Relaxed surfaces of AsP3S6 (P21/m)

Miller indices refer to the conventional cell with roughly a = 6.5 Å, b = 10.4 Å, c = 6.6 Å, beta = 91.4°. A slab's termination, or an adsorbate's site, needn't be the most stable one. Unless it was free, the lattice is the bulk crystal's, which may come from another functional.

A (100) slab (4 As, 12 P and 24 S atoms), relaxed in r2SCAN+rVV10:
40
Lattice="6.6049 0 0 0 10.3624 0 0 0 26.0459" pbc="T T F"
S 1.086 7.772 6.665
S 0.672 0.507 7.907
S 0.672 4.674 7.907
S 3.774 5.997 7.91
S 3.774 9.547 7.91
P 1.711 6.303 8.07
P 1.711 9.241 8.07
S 3.357 2.591 8.535
As 4.672 7.772 9.014
P 5.149 2.591 9.49
P 1.4 7.772 9.769
As 1.884 2.591 10.294
S 3.18 7.772 10.755
P 4.858 1.123 11.19
P 4.858 4.058 11.19
S 5.891 5.697 11.3
S 5.891 9.846 11.3
S 2.796 0.826 11.402
S 2.796 4.356 11.402
S 5.542 2.591 12.579
S 0.896 7.772 13.467
S 3.642 6.007 14.644
S 3.642 9.537 14.644
S 0.547 0.516 14.746
S 0.547 4.665 14.746
P 1.58 6.304 14.856
P 1.58 9.24 14.856
S 3.259 2.591 15.291
As 4.555 7.772 15.752
P 5.038 2.591 16.277
P 1.29 7.772 16.556
As 1.766 2.591 17.032
S 3.081 7.772 17.511
P 4.727 1.122 17.976
P 4.727 4.059 17.976
S 2.664 0.816 18.136
S 2.664 4.365 18.136
S 5.766 5.688 18.139
S 5.766 9.855 18.139
S 5.352 2.591 19.381

A (10-1) slab (6 As, 18 P and 36 S atoms), relaxed in r2SCAN+rVV10:
60
Lattice="9.1471 0 0 0 10.3624 0 0 0 26.3398" pbc="T T F"
P 7.891 2.591 6.712
S 5.863 6.015 6.792
S 5.863 9.529 6.792
As 7.321 7.772 6.87
S 0.559 5.689 7.32
S 0.559 9.854 7.32
S 5.978 2.591 7.405
S 3.133 7.772 7.996
P 8.956 1.123 8.054
P 8.956 4.058 8.054
P 4.612 6.309 8.438
P 4.612 9.234 8.438
S 1.295 2.591 8.478
S 3.822 0.508 9.12
S 3.822 4.673 9.12
S 7.598 7.772 9.145
S 7.738 0.827 9.733
As 6.299 2.591 9.684
S 7.738 4.354 9.733
P 5.673 7.772 9.802
S 1.319 6.012 11.642
S 1.319 9.531 11.642
P 3.322 2.591 11.677
As 2.768 7.772 11.784
S 1.377 2.591 12.266
S 5.137 5.694 12.426
S 5.137 9.85 12.426
S 7.701 7.772 12.786
P 4.322 1.123 13.082
P 4.322 4.058 13.082
P 0.026 6.304 13.258
P 0.026 9.239 13.258
S 5.793 2.591 13.554
S 8.357 0.513 13.914
S 8.357 4.668 13.914
S 2.97 7.772 14.074
As 1.58 2.591 14.556
S 3.029 0.831 14.698
S 3.029 4.35 14.698
P 1.025 7.772 14.663
P 7.822 2.591 16.537
S 5.757 6.009 16.606
S 5.757 9.535 16.606
As 7.196 7.772 16.656
S 5.896 2.591 17.195
S 0.525 5.69 17.22
S 0.525 9.854 17.22
P 8.883 1.128 17.902
P 8.883 4.053 17.902
S 3.052 7.772 17.862
S 1.215 2.591 18.344
P 4.538 6.304 18.286
P 4.538 9.24 18.286
S 7.517 7.772 18.935
S 3.789 0.508 19.02
S 3.789 4.673 19.02
S 7.632 0.833 19.548
As 6.174 2.591 19.469
S 7.632 4.348 19.548
P 5.604 7.772 19.628

A (110) slab (4 As, 12 P and 24 S atoms), relaxed in r2SCAN+rVV10:
40
Lattice="6.6049 0 0 0.1665 12.231 0 0 0 24.126" pbc="T T F"
S 3.463 6.146 6.775
S 6.144 2.222 7.315
S 0.86 8.346 7.515
P 5.298 5.724 7.555
P 5.103 3.571 8.2
S 1.288 11.604 8.167
S 3.05 3.137 8.274
As 2.077 5.183 8.341
S 3.966 9.415 8.251
P 1.904 9.608 8.551
P 5.049 6.052 9.801
As 4.871 10.315 10.136
P 1.921 12.076 10.143
S 3.818 0.182 10.173
S 5.769 4.092 10.174
S 2.983 6.155 10.166
S 6.056 7.363 10.817
P 1.597 9.926 10.781
S 0.721 1.292 10.923
S 3.374 9.385 11.611
S 3.398 2.846 12.515
S 6.05 10.939 13.203
P 5.174 2.305 13.345
S 0.715 4.868 13.309
P 4.85 0.155 13.983
As 1.9 1.916 13.99
S 3.788 6.076 13.96
S 1.002 8.139 13.952
S 2.953 12.049 13.953
P 1.722 6.179 14.325
P 4.868 2.623 15.575
As 4.695 7.048 15.785
S 2.806 2.816 15.875
P 1.668 8.66 15.926
S 3.721 9.094 15.852
S 5.483 0.627 15.959
S 5.912 3.885 16.611
P 1.474 6.507 16.571
S 0.627 10.009 16.811
S 3.308 6.085 17.351

A (10-2) slab (8 As, 24 P and 48 S atoms), relaxed in r2SCAN+rVV10:
80
Lattice="10.3624 0 0 0 14.4294 0 0 0 26.3149" pbc="T T F"
P 2.591 0.867 6.73
S 5.698 13.322 6.847
S 9.846 13.322 6.847
As 7.772 1.36 7.082
S 6.017 2.778 7.431
S 9.527 2.778 7.431
S 2.591 12.36 7.683
P 1.115 13.892 7.722
P 4.066 13.892 7.722
S 2.591 2.509 7.931
S 7.772 0.429 9.175
P 6.309 3.485 9.375
P 9.235 3.485 9.375
S 7.772 5.03 9.394
S 0.834 0.159 9.675
S 4.347 0.159 9.675
S 5.687 7.648 9.774
S 9.857 7.648 9.774
P 2.591 9.534 9.767
As 2.591 1.567 10.032
As 7.772 10.033 10.075
S 0.512 4.031 10.258
S 4.669 4.031 10.258
P 7.772 2.078 10.367
S 6.021 11.452 10.464
S 9.522 11.452 10.464
S 2.591 6.577 10.655
P 1.122 8.123 10.717
P 4.06 8.123 10.717
S 2.591 11.154 11.002
S 7.772 9.044 12.148
P 6.303 12.089 12.43
P 9.24 12.089 12.43
S 7.772 13.631 12.524
S 0.826 8.762 12.689
S 4.355 8.762 12.689
P 2.591 3.736 12.929
S 5.699 1.767 12.995
S 9.844 1.767 12.995
As 2.591 10.156 13.072
As 7.772 4.236 13.243
S 0.518 12.625 13.32
S 4.663 12.625 13.32
P 7.772 10.656 13.386
S 6.008 5.63 13.626
S 9.536 5.63 13.626
S 2.591 0.76 13.791
P 1.122 2.302 13.885
P 4.059 2.302 13.885
S 2.591 5.348 14.167
S 7.772 3.238 15.313
P 6.303 6.269 15.598
P 9.241 6.269 15.598
S 7.772 7.815 15.66
S 0.84 2.94 15.851
S 4.341 2.94 15.851
P 2.591 12.314 15.948
S 5.693 10.361 16.056
S 9.85 10.361 16.056
As 2.591 4.359 16.24
As 7.772 12.825 16.282
P 7.772 4.858 16.548
S 0.506 6.744 16.541
S 4.675 6.744 16.541
S 6.016 14.233 16.64
S 9.528 14.233 16.64
S 2.591 9.362 16.921
P 1.128 10.906 16.94
P 4.054 10.906 16.94
S 2.591 13.963 17.14
S 7.772 11.883 18.383
P 6.296 0.5 18.593
P 9.247 0.5 18.593
S 7.772 2.032 18.631
S 0.836 11.614 18.884
S 4.346 11.614 18.884
As 2.591 13.031 19.233
S 0.517 1.07 19.468
S 4.664 1.07 19.468
P 7.772 13.524 19.585

A (11-1) slab (6 As, 18 P and 36 S atoms), relaxed in r2SCAN+rVV10:
60
Lattice="9.1471 0 0 4.6489 11.375 0 0 0 28.4179" pbc="T T F"
S 5.289 0.453 6.746
P 3.432 3.617 7.185
S 1.511 3.36 7.825
P 4.52 1.761 7.917
S 10.545 7.016 8.729
S 5.963 3.023 8.859
S 5.179 6.335 8.936
P 4.47 4.534 8.978
S 3.256 0.891 9.353
As 12.008 8.564 9.539
As 1.853 2.553 9.963
S 8.48 4.863 10.247
S 10.593 10.223 10.213
P 9.276 6.626 10.339
S 7.819 8.164 10.534
S 3.241 4.19 10.65
S 5.211 10.336 10.948
S 3.12 7.604 11.609
P 9.303 9.29 11.565
P 7.94 2.01 11.729
P 10.332 7.373 12.201
P 8.939 0.086 12.329
S 6 1.754 12.282
S 8.497 10.499 12.854
S 5.961 5.203 13.208
S 1.278 1.185 13.399
P 8.967 2.73 13.616
S 9.783 4.486 13.731
S 12.315 10.484 13.675
As 7.408 6.742 14.076
As 6.237 0.762 14.341
S 3.863 3.019 14.687
S 5.98 8.396 14.743
P 4.678 4.775 14.802
S 3.22 6.32 15.019
S 7.684 2.301 15.21
S 9.797 8.381 15.563
S 7.646 5.751 16.136
P 4.707 7.419 16.089
P 3.313 0.132 16.217
P 5.706 5.494 16.689
S 6.027 11.276 16.809
P 8.991 9.59 16.853
S 3.936 8.544 17.47
S 10.405 3.315 17.768
S 10.475 10.716 17.883
P 4.369 0.879 18.079
S 5.166 2.642 18.171
S 7.701 8.657 18.204
As 2.646 4.952 18.455
As 6.286 10.316 18.879
S 10.389 6.614 19.064
P 9.175 2.971 19.44
S 8.466 1.17 19.482
S 7.682 4.482 19.559
S 3.1 0.489 19.688
P 9.126 5.744 20.501
S 2.987 4.145 20.593
P 10.213 3.888 21.233
S 8.356 7.051 21.672

A (001) slab (4 As, 12 P and 24 S atoms), relaxed in r2SCAN+rVV10:
40
Lattice="6.4997 0 0 0 10.3624 0 0 0 25.7215" pbc="T T F"
S 5.082 5.698 6.74
S 5.082 9.845 6.74
S 3.822 2.591 7.038
P 0.356 2.591 7.539
P 5.167 1.115 7.779
P 5.167 4.067 7.779
As 0.713 7.772 8.069
S 1.811 6.022 9.038
S 1.811 9.522 9.038
S 1.273 2.591 9.358
S 5.415 7.772 9.493
S 4.887 0.831 9.835
S 4.887 4.35 9.835
As 5.975 2.591 10.791
P 1.518 6.301 11.088
P 1.518 9.243 11.088
P 6.315 7.772 11.316
S 2.858 7.772 11.855
S 1.606 0.525 12.114
S 1.606 4.656 12.114
S 4.894 5.706 13.607
S 4.894 9.837 13.607
S 3.642 2.591 13.867
P 0.184 2.591 14.405
P 4.982 1.119 14.633
P 4.982 4.062 14.633
As 0.525 7.772 14.931
S 1.612 6.012 15.887
S 1.612 9.531 15.887
S 1.085 2.591 16.229
S 5.227 7.772 16.363
S 4.689 0.841 16.684
S 4.689 4.341 16.684
As 5.786 2.591 17.652
P 1.333 6.296 17.942
P 1.333 9.248 17.942
P 6.144 7.772 18.183
S 2.678 7.772 18.684
S 1.418 0.517 18.982
S 1.418 4.664 18.982

A (101) slab (6 As, 18 P and 36 S atoms), relaxed in r2SCAN+rVV10:
60
Lattice="9.3845 0 0 0 10.3624 0 0 0 30.2391" pbc="T T F"
S 7.418 7.772 6.728
S 6.229 0.513 7.395
S 6.229 4.668 7.395
P 6.91 6.301 8.179
P 6.91 9.242 8.179
P 5.528 7.772 9.18
S 8.525 6.001 9.48
S 8.525 9.543 9.48
S 7.884 2.591 9.627
As 5.601 2.591 9.851
As 8.417 7.772 10.9
S 6.137 7.772 11.128
S 5.497 0.838 11.31
S 5.497 4.343 11.31
S 2.793 7.772 11.443
P 8.512 2.591 11.557
S 1.715 0.52 12.062
S 1.715 4.661 12.062
P 7.126 1.119 12.587
P 7.126 4.062 12.587
P 2.328 6.298 12.904
P 2.328 9.246 12.904
S 7.764 5.703 13.401
S 7.764 9.84 13.401
P 0.927 7.772 13.912
S 6.67 2.591 14.06
S 3.943 6.008 14.203
S 3.943 9.536 14.203
S 3.23 2.591 14.386
As 0.947 2.591 14.602
As 3.818 7.772 15.637
S 1.535 7.772 15.853
S 0.823 0.826 16.036
S 0.823 4.355 16.036
S 7.481 7.772 16.179
P 3.839 2.591 16.327
S 6.386 0.522 16.838
S 6.386 4.659 16.838
P 2.438 1.117 17.335
P 2.438 4.065 17.335
P 7.025 6.3 17.652
P 7.025 9.243 17.652
S 3.051 5.701 18.177
S 3.051 9.842 18.177
P 5.638 7.772 18.682
S 1.973 2.591 18.796
S 8.653 6.02 18.929
S 8.653 9.524 18.929
S 8.014 2.591 19.111
As 5.733 2.591 19.339
As 8.549 7.772 20.388
S 6.266 7.772 20.612
S 5.625 0.819 20.759
S 5.625 4.362 20.759
P 8.623 2.591 21.059
P 7.241 1.12 22.06
P 7.241 4.061 22.06
S 7.922 5.694 22.844
S 7.922 9.85 22.844
S 6.732 2.591 23.511

A (120) slab (6 As, 18 P and 36 S atoms), relaxed in r2SCAN+rVV10:
60
Lattice="6.6049 0 0 0.333 16.6208 0 0 0 28.7995" pbc="T T F"
S 1.021 14.365 6.668
S 4.123 15.282 7.588
P 2.062 15.288 7.987
S 1.102 0.68 8.337
S 6.192 3.766 8.593
S 3.518 7.648 9.465
As 5.063 15.524 9.631
S 3.1 4.3 9.808
P 5.154 4.728 9.89
P 5.35 6.971 10.045
P 1.833 14.815 10.187
P 1.763 0.453 10.335
S 3.829 0.802 10.46
As 2.126 6.193 10.585
S 3.654 14.058 10.715
S 0.916 9.434 10.934
S 0.748 1.559 11.567
S 5.82 4.525 11.921
S 3.995 10.211 12.049
P 5.096 6.492 12.262
P 1.928 10.252 12.369
S 3.03 6.461 12.639
S 1.259 12.236 12.706
S 6.253 15.064 12.85
S 3.388 2.536 13.613
S 6.086 7.378 13.675
S 3.152 15.803 13.918
As 4.875 10.41 14.143
P 5.21 16.145 14.07
P 5.168 1.768 14.23
P 1.604 9.773 14.57
As 1.896 1.13 14.657
P 1.895 12.016 14.73
S 3.953 12.358 14.881
S 0.685 4.163 15.125
S 3.383 9.005 15.187
S 0.851 13.097 15.949
S 5.845 15.925 16.093
S 3.741 5.08 16.161
P 4.843 1.288 16.43
P 1.676 5.049 16.537
S 2.777 1.329 16.75
S 0.951 7.016 16.878
S 6.023 9.982 17.233
S 5.855 2.107 17.865
S 3.451 14.103 18.085
As 4.645 5.347 18.214
S 2.942 10.739 18.339
P 5.008 11.087 18.464
P 5.271 13.347 18.612
P 1.422 4.57 18.754
P 1.618 6.813 18.909
S 3.672 7.241 18.991
As 2.041 12.638 19.169
S 3.253 3.893 19.334
S 0.58 7.775 20.206
S 5.669 10.861 20.463
P 5.042 12.874 20.812
S 2.982 12.879 21.212
S 6.084 13.796 22.132
